Relaxed structures: amorphous Ga9Ge7Te84

A learned potential made each cell by melting and quenching, and DFT then relaxed it at 0 K.

A cell of the glass, with its volume free (Ga10Ge7Te87), relaxed in r2SCAN+rVV10:
104
Lattice="15.4045 0 0 0 15.4045 0 0 0 15.4045" pbc="T T T"
Te 9.93 12.634 0.343
Te 3.334 4.28 0.494
Te 7.016 6.243 0.471
Te 11.444 0.637 0.869
Te 13.361 7.169 0.867
Te 3.882 13.194 0.878
Te 3.024 0.36 1.164
Te 2.559 7.794 1.183
Te 0.847 10.112 1.35
Te 12.191 9.772 1.5
Te 14.069 0.247 1.69
Te 13.635 12.786 1.74
Ga 5.485 4.708 1.937
Te 7.757 13.64 2.07
Te 6.643 2.293 2.238
Te 0.86 4.287 2.432
Te 8.857 6.983 2.366
Te 5.647 10.136 2.489
Ge 0.455 7.027 2.838
Te 2.316 11.917 2.88
Ga 4.517 0.925 3.244
Te 9.342 3.402 3.193
Te 8.224 9.659 3.179
Te 9.389 15.136 3.847
Te 11.859 4.474 4.153
Te 11.706 9.52 4.2
Te 5.509 14.107 4.226
Te 10.855 12.537 4.316
Te 5.4 5.403 4.406
Ga 7.993 5.363 4.386
Te 13.271 1.702 4.877
Te 4.297 9.997 4.985
Te 15.238 11.122 5.035
Te 3.225 2.341 5.057
Te 14.61 14.637 5.148
Te 2.079 7.116 5.25
Te 13.558 7.164 5.397
Ga 7.431 15.053 5.739
Ge 1.573 0.498 5.971
Te 8.197 11.227 6.015
Ge 0.111 8.765 6.077
Te 2.926 13.631 6.283
Te 0.147 5.319 6.35
Te 7.063 2.209 6.518
Ge 10.78 4.401 6.521
Te 12.258 13.309 6.48
Te 9.01 6.296 6.597
Te 6.345 9.097 6.564
Te 9.687 2.046 7.207
Te 0.694 12.458 7.4
Ge 13.579 2.004 7.526
Te 8.004 13.438 7.682
Te 11.378 10.142 7.895
Te 4.08 7.174 8.114
Te 0.721 1.714 8.181
Te 12.803 4.446 8.232
Te 0.69 9.36 8.55
Te 3.034 4.677 8.737
Te 4.632 0.184 8.944
Te 12.234 0.239 9.029
Te 10.778 7.914 9.418
Te 4.249 11.094 9.369
Te 6.495 3.836 9.545
Te 13.415 11.093 9.572
Te 14.882 7.3 9.946
Te 9.142 4.233 9.964
Te 6.376 7.349 9.992
Ge 4.202 13.479 10.429
Te 1.637 13.992 10.421
Ga 1.415 5.642 10.539
Te 8.207 11.228 10.553
Te 8.382 0.149 10.667
Ga 6.092 1.443 10.721
Ge 5.998 9.791 10.814
Te 11.686 12.496 11.346
Te 12.317 1.673 11.447
Ga 9.732 9.175 11.434
Ga 9.744 2.166 11.5
Te 15.078 4.078 11.666
Te 0.228 11.979 11.703
Te 1.252 1.825 11.872
Te 1.535 9.215 11.929
Te 2.981 6.629 12.513
Te 11.814 5.392 12.581
Te 8.204 7.37 12.552
Ga 7.595 12.534 12.811
Te 5.249 13.802 12.793
Te 4.878 1.688 13.04
Te 13.749 14.499 13.046
Te 11.434 10.244 13.084
Te 5.473 9.359 13.414
Te 9.46 14.325 13.422
Te 5.098 4.437 13.452
Te 3.167 10.906 13.498
Te 9.097 3.083 13.962
Te 14.771 8.416 13.98
Te 0.118 0.925 14.293
Te 10.663 7.203 14.276
Ga 1.237 6.694 14.545
Te 11.851 3.135 14.583
Te 14.87 12.419 14.654
Te 7.683 10.982 14.891
Te 15.155 4.603 15.287
Te 8.05 0.755 15.392

A cell of the glass, with its volume free (Ga8Ge7Te82), relaxed in r2SCAN+rVV10:
97
Lattice="15.1555 0 0 0 15.1555 0 0 0 15.1555" pbc="T T T"
Ge 2.924 11.925 0.229
Te 10.568 3.559 0.319
Te 10.123 10.792 0.272
Te 13.024 14.11 0.817
Te 6.528 8.552 1.083
Te 12.981 8.843 1.074
Te 2.517 3.886 1.225
Te 13.212 3.12 1.291
Te 10.011 6.122 1.256
Te 2.518 7.983 1.314
Ge 11.31 12.4 1.901
Te 15.016 7.244 1.97
Ga 8.239 10.307 2.058
Te 5.407 0.784 2.251
Te 0.806 1.067 2.529
Te 4.165 11.273 2.57
Te 7.099 12.629 2.558
Te 9.123 2.303 2.78
Ga 3.232 2.057 2.985
Ge 8.696 4.919 3.161
Te 9.602 13.8 3.269
Te 6.093 5.299 3.414
Te 2.82 6.198 3.512
Te 0.113 12.174 3.459
Te 12.759 10.956 3.585
Te 12.813 4.358 3.697
Te 3.39 13.38 4.229
Te 9.228 9.241 4.251
Ga 11.273 2.443 4.623
Te 12.469 0.127 4.797
Te 7.056 1.362 4.755
Te 15.048 1.032 5.158
Te 13.276 8.102 5.315
Te 3.032 8.335 5.33
Ga 5.701 3.52 5.428
Te 6.656 9.04 5.388
Te 3.283 2.509 5.549
Te 9.658 5.806 5.481
Ga 7 6.505 5.726
Ga 0.332 11.96 6.043
Te 0.973 4.643 6.232
Te 2.946 11.875 6.502
Te 9.672 3.151 6.655
Te 13.386 5.643 6.721
Te 7.873 12.625 6.677
Te 14.801 9.517 7.107
Te 2.377 6.631 7.481
Te 6.056 4.948 7.565
Te 14.668 13.503 7.946
Te 5.635 13.601 7.899
Te 12.006 12.739 8.036
Te 9.574 0.092 8.164
Te 13.064 2.719 8.216
Te 10.651 8.796 8.512
Te 4.603 9.222 8.722
Ge 12.781 10.359 8.676
Te 6.869 1.046 8.767
Te 9.023 11.162 8.815
Te 2.657 15.053 8.873
Te 4.086 2.274 9.2
Te 0.341 3.482 9.445
Te 12.947 6.791 9.409
Te 9.332 4.875 9.466
Ga 11.87 4.417 9.806
Te 6.445 7.687 10.176
Te 10.282 1.571 10.52
Te 0.691 8.396 10.794
Te 2.964 10.058 10.794
Te 2.798 5.203 11.029
Te 13.957 10.419 11.063
Ga 7.679 1.511 11.303
Te 14.014 15.033 11.404
Te 2.252 14.286 11.533
Ge 14.435 2.468 11.616
Te 4.724 12.95 11.565
Te 7.275 9.795 11.737
Te 8.355 13.136 11.733
Ge 3.763 2.826 11.892
Te 6.429 3.801 11.884
Te 9.27 6.054 12.018
Te 11.465 7.867 11.991
Te 11.01 12.447 12.061
Ge 11.564 14.977 12.187
Te 12.237 3.697 12.303
Te 0.869 5.423 13.052
Te 7.753 0.13 13.509
Te 0.806 2.724 13.694
Te 5.486 9.586 13.901
Te 1.655 10.029 14.105
Te 12.852 6.818 14.16
Te 5.2 12.964 14.37
Te 10.755 0.146 14.723
Te 6.52 3.526 14.669
Te 14.533 11.817 14.722
Te 4.043 0.383 14.761
Te 1.365 13.953 14.758
Te 4.492 5.399 15.081

A cell of the glass, with its volume free (Ga10Ge7Te86), relaxed in r2SCAN+rVV10:
103
Lattice="15.4179 0 0 0 15.4179 0 0 0 15.4179" pbc="T T T"
Te 8.365 2.398 0.049
Te 8.219 13.742 0.036
Te 2.44 5.253 0.056
Ga 12.029 1.31 0.159
Te 7.158 6.387 0.331
Te 11.734 10.545 0.61
Te 15.054 11.323 0.703
Te 2.262 12.4 0.714
Te 0.729 3.176 0.854
Te 7.277 11.319 1.096
Ge 13.851 4.419 1.405
Ge 9.169 4.745 1.392
Te 14.297 6.963 1.713
Te 11.438 13.316 1.651
Te 10.63 7.111 2.043
Te 7.262 0.107 2.069
Ge 1.437 6.565 2.082
Te 2.562 8.88 2.053
Ga 13.885 12.944 2.429
Te 11.005 0.69 2.553
Te 6.1 7.704 2.561
Te 3.405 1.282 2.801
Te 5.684 3.029 3.184
Te 10.801 9.81 3.153
Te 2.737 12.422 3.526
Ge 1.204 2.717 3.615
Te 8.387 11.485 3.596
Te 15.254 14.891 3.626
Te 14.16 10.319 3.696
Te 13.301 3.748 3.826
Te 6.109 13.553 3.808
Ge 1.372 10.222 3.923
Ga 13.142 1.139 4.035
Te 8.428 4.292 3.953
Te 2.356 5.15 4.165
Ga 7.32 6.6 4.65
Te 4.536 8.812 5.396
Te 11.103 6.354 5.49
Ga 5.611 2.044 5.579
Te 3.025 1.505 5.837
Te 12.13 13.011 5.802
Te 9.101 8.249 5.867
Te 9.544 14.071 6.007
Te 0.217 5.795 6.095
Te 6.537 15.021 6.187
Te 1.667 9.249 6.324
Te 0.038 13.505 6.341
Te 14.078 9.69 6.53
Te 6.187 10.738 6.516
Te 10.124 1.427 6.624
Te 5.446 6.275 6.551
Te 12.82 1.048 6.674
Te 2.714 13.067 6.993
Te 6.935 3.646 7.178
Te 15.412 3.304 7.28
Te 12.992 7.03 7.538
Te 11.219 4.511 8.176
Ge 12.262 12.425 8.358
Te 2.548 1.797 8.708
Te 10.691 10.394 8.792
Te 2.228 5.198 8.923
Te 6.291 1.61 9.075
Ga 6.261 10.222 9.087
Te 8.062 8.305 9.346
Te 14.761 12.437 9.33
Te 3.032 14.469 9.306
Te 7.184 12.779 9.432
Te 0.303 8.104 9.473
Te 10.959 14.33 9.766
Te 14.793 4.372 10.13
Te 3.989 9.794 10.157
Ga 9.514 12.105 10.373
Te 8.627 1.874 10.537
Te 12.129 3.14 10.596
Ga 10.47 5.243 10.729
Te 14.398 10.093 10.92
Te 11.57 7.586 11.069
Te 3.489 5.746 11.314
Te 14.827 15.014 11.345
Te 8.057 4.572 11.46
Te 6.582 14.893 11.501
Ga 1.416 7.297 11.743
Te 7.618 7.687 12.04
Ge 12.361 14.396 12.035
Ga 5.27 8.907 12.194
Te 5.427 2.255 12.483
Te 2.633 2.052 12.848
Te 15.086 5.535 12.809
Te 4.663 13.035 12.775
Te 9.675 11.628 12.933
Te 12.459 11.96 12.957
Te 14.812 1.749 13.169
Te 6.543 11.067 13.237
Te 1.647 9.35 13.316
Te 10.704 0.526 13.383
Te 13.058 7.413 13.357
Te 3.938 8.098 14.296
Te 2.363 15.17 14.635
Te 12.051 3.886 15.048
Te 5.702 3.035 15.131
Te 9.432 7.942 15.08
Te 5.086 14.605 15.128
Te 14.333 0.114 15.391

A cell of the glass, with its volume free (Ga8Ge7Te82), relaxed in r2SCAN+rVV10:
97
Lattice="15.1108 0 0 0 15.1108 0 0 0 15.1108" pbc="T T T"
Te 8.748 0.115 0.278
Te 11.235 6.687 0.716
Ge 4.804 9.457 0.673
Ge 10.117 12.868 0.694
Te 6.276 7.31 0.779
Te 12.79 0.672 0.861
Te 1.128 11.136 0.93
Te 8.813 4.805 1.066
Te 2.373 0.748 1.196
Te 6.533 11.346 1.389
Te 4.783 13.579 1.42
Te 2.767 5.486 1.866
Te 2.559 8.905 1.874
Te 6.485 2.943 2.07
Te 14.278 3.762 2.101
Te 10.147 8.589 2.444
Ga 13.086 6.058 2.557
Te 0.323 14.432 2.585
Te 14.414 8.26 2.863
Ga 4.326 3.98 3.238
Te 10.012 2.16 3.358
Te 9.154 14.441 3.394
Te 6.192 7.508 3.57
Te 2.791 1.869 3.813
Te 8.644 11.436 3.992
Te 2.077 12.678 3.985
Te 8.907 6.657 4.098
Te 5.19 0.547 4.712
Te 11.794 5.513 4.827
Te 7.911 3.562 4.885
Te 12.363 14.455 5.03
Te 11.169 11.112 5.224
Ga 15.027 7.712 5.323
Te 11.991 2.06 5.377
Te 5.174 4.821 5.598
Te 15.029 11.692 5.648
Te 0.987 5.364 5.922
Ga 3.658 13.847 5.872
Te 8.006 14.893 6.097
Ga 7.408 12.314 6.225
Te 1.56 9.474 6.329
Te 12.565 7.588 6.481
Te 4.942 11.735 6.704
Te 14.678 14.74 6.862
Te 6.302 8.455 7.099
Te 4.403 2.47 7.185
Ge 11.108 12.72 7.51
Te 3.781 7.438 7.637
Te 14.293 2.263 7.786
Te 8.925 10.887 7.944
Te 10.28 4.098 7.974
Te 2.39 14.86 7.974
Te 13.084 10.854 8.12
Te 7.875 6.333 8.155
Te 14.787 5.613 8.349
Te 6.519 0.04 8.878
Te 10.233 1.251 9.035
Te 2.032 12.203 9.052
Ge 12.605 2.063 9.807
Te 4.272 3.199 9.932
Te 3.799 9.142 9.879
Te 7.014 2.529 10.064
Te 11.964 4.637 10.083
Te 11.232 8.489 10.146
Te 14.617 12.224 10.056
Te 7.414 11.184 10.258
Te 6.269 5.907 10.425
Te 1.169 8.514 10.542
Ge 7.861 13.694 10.687
Te 0.815 4.227 10.827
Te 10.437 14.061 10.882
Te 4.347 13.329 11.229
Te 13.56 0.593 11.757
Te 13.319 7.557 11.759
Te 2.802 0.408 11.851
Ga 1.688 6.387 12.04
Te 9.885 6.904 12.062
Te 7.368 7.837 12.224
Te 11.472 11.209 12.331
Te 4.115 6.267 12.929
Te 6.51 14.069 12.876
Te 9.468 1.395 12.975
Te 1.133 10.088 13.29
Te 4.141 10.486 13.404
Te 1.377 3.013 13.534
Te 12.351 4.253 13.531
Te 8.402 4.067 13.583
Ge 12.109 1.685 13.666
Te 13.249 9.6 13.772
Te 1.343 14.116 13.803
Te 9.274 10.983 14.009
Te 0.293 6.883 14.321
Te 12.513 13.286 14.64
Ga 3.439 4.434 14.672
Ge 14.646 4.429 14.742
Ga 3.141 12.508 14.843
Te 4.966 2.327 14.86

A cell of the glass, with its volume free (Ga10Ge7Te86), relaxed in r2SCAN+rVV10:
103
Lattice="15.2979 0 0 0 15.2979 0 0 0 15.2979" pbc="T T T"
Te 6.432 13.385 0.16
Te 10.351 1.235 0.308
Te 0.411 8.389 0.513
Te 6.232 3.23 0.679
Te 1.972 6.101 0.753
Ga 12.8 2.004 0.901
Te 3.235 0.812 1.105
Te 2.489 10.165 1.214
Ga 11.446 5.271 1.25
Te 13.61 11.161 1.256
Te 2.456 13.448 1.344
Te 5.783 11.039 1.655
Te 14.406 0.091 1.785
Te 10.525 13.954 1.831
Ge 12.262 9.043 1.915
Te 0.95 2.14 2.096
Te 5.793 7.492 2.108
Ga 7.849 14.012 2.297
Te 9.825 9.881 2.483
Te 4.974 4.902 2.749
Te 9.519 6.344 2.739
Te 12.961 3.861 2.781
Te 7.004 0.888 3.498
Te 8.945 3.703 3.503
Te 3.294 8.922 3.61
Te 7.262 11.952 3.896
Te 13.417 12.175 3.893
Te 13.51 7.937 3.987
Te 10.87 0.564 4.451
Ga 6.85 4.748 4.664
Ga 11.079 7.055 4.803
Te 4.169 13.163 4.846
Te 1.774 14.785 4.898
Te 1.25 5.145 5.107
Te 1.223 10.155 5.165
Te 7.076 7.306 5.382
Te 10.239 9.555 5.435
Te 3.578 6.503 5.641
Ge 12.996 10.103 5.633
Te 3.784 1.702 5.759
Te 9.535 13.717 5.768
Ge 7.584 0.165 5.94
Te 14.416 2.3 6.178
Te 10.892 4.954 6.416
Ga 12.48 0.609 6.499
Ge 2.994 11.362 6.569
Ge 5.214 14.914 6.59
Te 5.818 3.505 6.762
Te 14.945 6.48 7
Te 13.738 13.638 6.963
Ga 13.379 4.375 7.375
Ga 0.712 14.957 7.35
Te 8.38 2.058 7.584
Te 4.731 9.772 7.682
Te 7.774 11.783 7.833
Te 7.337 6.663 8.136
Te 4.134 6.007 8.361
Te 10.822 0.802 8.539
Te 2.062 12.785 8.559
Te 1.477 3.668 8.715
Te 10.151 6.401 8.849
Te 9.972 10.223 8.778
Te 4.824 13.722 8.917
Te 12.876 8.306 9.004
Te 14.987 10.172 9.122
Te 2.845 8.364 9.19
Te 11.305 12.595 9.228
Te 1.697 1.037 9.436
Te 7.865 13.965 9.66
Te 12.715 4.152 9.988
Te 4.993 2.142 10.135
Te 13.045 1.341 10.586
Ge 13.391 11.657 10.554
Ga 15.278 4.327 10.74
Te 7.113 3.649 11.047
Te 6.996 8.447 11.146
Te 5.09 10.911 11.068
Te 14.602 13.841 11.258
Te 8.591 1.425 11.743
Te 13.216 7.548 11.699
Te 0.602 6.641 11.786
Te 9.375 6.762 11.844
Te 7.648 12.166 11.85
Te 3.533 5.124 12.172
Te 3.178 14.245 12.312
Te 15.24 2.178 12.355
Ge 4.464 1.157 12.515
Te 12.165 10.408 12.478
Te 10.644 12.882 12.613
Te 1.356 11.145 13.037
Te 3.966 10.454 13.634
Te 7.163 9.58 13.709
Te 3.047 2.907 13.846
Te 6.83 0.872 13.859
Ga 1.49 13.503 14.22
Te 14.304 14.384 14.167
Te 9.67 8.321 14.265
Te 13.886 3.601 14.356
Te 10.388 4.037 14.438
Te 4.131 6.666 14.457
Te 7.732 5.105 14.717
Te 12.513 7.313 15.22
Te 10.145 11.833 15.265

A cell of the glass, with its volume free (Ga8Ge7Te82), relaxed in r2SCAN+rVV10:
97
Lattice="15.0924 0 0 0 15.0924 0 0 0 15.0924" pbc="T T T"
Te 3.057 1.24 0.048
Te 6.719 9.756 0.141
Te 3.229 5.483 0.709
Te 6.815 6.982 0.704
Te 9.401 0.477 0.853
Te 5.719 1.194 0.884
Ga 9.603 3.132 1.025
Te 9.955 7.426 1.256
Te 1.127 13.913 1.52
Ge 2.352 3.188 1.616
Te 14.857 3.166 1.58
Te 10.422 11.633 1.697
Ga 8.669 9.761 1.867
Te 7.337 4.08 2.081
Te 0.343 9.478 2.053
Te 12.757 8.164 2.28
Te 3.615 10.412 2.482
Te 4.371 13.091 2.454
Te 11.443 3.973 2.759
Te 14.267 12.427 2.93
Te 7.126 12.954 3.099
Te 3.264 6.744 3.164
Te 8.971 5.793 3.691
Te 0.569 6.815 3.695
Te 11.661 10.3 3.789
Te 10.214 15.09 3.836
Te 3.396 2.709 3.961
Ge 14.508 2.025 4.143
Te 1.708 0.536 4.304
Te 7.385 9.796 4.317
Te 13.178 14.646 4.349
Te 7.318 0.218 4.703
Ga 10.628 2.465 4.705
Te 6.626 7.106 4.719
Te 3.408 9.973 5.247
Te 0.855 4.618 5.556
Te 14.366 10.012 5.807
Te 8.357 3.194 5.882
Te 10.823 7.646 5.97
Te 10.504 12.11 6.2
Ga 9.285 9.746 6.262
Te 1.799 11.93 6.331
Te 12.48 2.407 6.541
Te 4.751 4.808 6.9
Te 13.725 5.632 6.929
Ge 8.502 0.953 7.188
Te 2.565 6.662 7.428
Ge 12.763 11.488 7.413
Te 3.794 13.813 7.416
Te 6.029 11.801 7.654
Te 3.799 2.25 7.806
Te 14.871 8.06 7.788
Te 14.183 13.716 7.803
Te 10.968 0.461 7.931
Te 9.864 5.931 7.953
Te 1.091 2.366 8.192
Te 7.885 9.537 8.523
Te 3.783 8.683 9.016
Te 6.796 0.943 9.144
Te 6.381 5.564 9.282
Te 12.21 9.804 9.358
Ga 7.151 13.461 9.378
Ge 9.811 10.682 9.928
Ga 3.276 13.037 9.912
Te 9.663 13.279 9.942
Te 1.456 11.174 10.141
Te 10.941 6.807 10.4
Te 14.68 13.165 10.515
Te 12.567 4.266 10.688
Ga 0.96 2.033 10.756
Te 4.064 4.91 10.798
Te 13.514 1.434 11.092
Ge 3.054 7.374 11.129
Te 5.552 12.125 11.083
Te 0.442 7.659 11.324
Te 2.383 14.931 11.616
Te 4.745 1.414 11.681
Te 8.094 6.283 11.768
Te 8.494 3.371 12.195
Ga 14.451 5.366 12.173
Te 9.149 10.129 12.399
Te 1.455 3.84 12.626
Te 8.718 0.436 13.085
Te 4.274 8.36 13.248
Te 10.946 12.14 13.22
Te 5.759 5.762 13.359
Te 11.479 7.977 13.531
Ge 6.157 0.232 13.563
Te 5.295 12.883 13.812
Te 14.115 1.678 13.949
Te 10.571 4.047 13.886
Te 13.147 10.371 13.885
Te 2.536 10.664 14.016
Te 0.027 12.827 14.138
Te 0.688 8.583 14.469
Te 13.427 6.13 14.564
Te 12.821 14.441 14.722
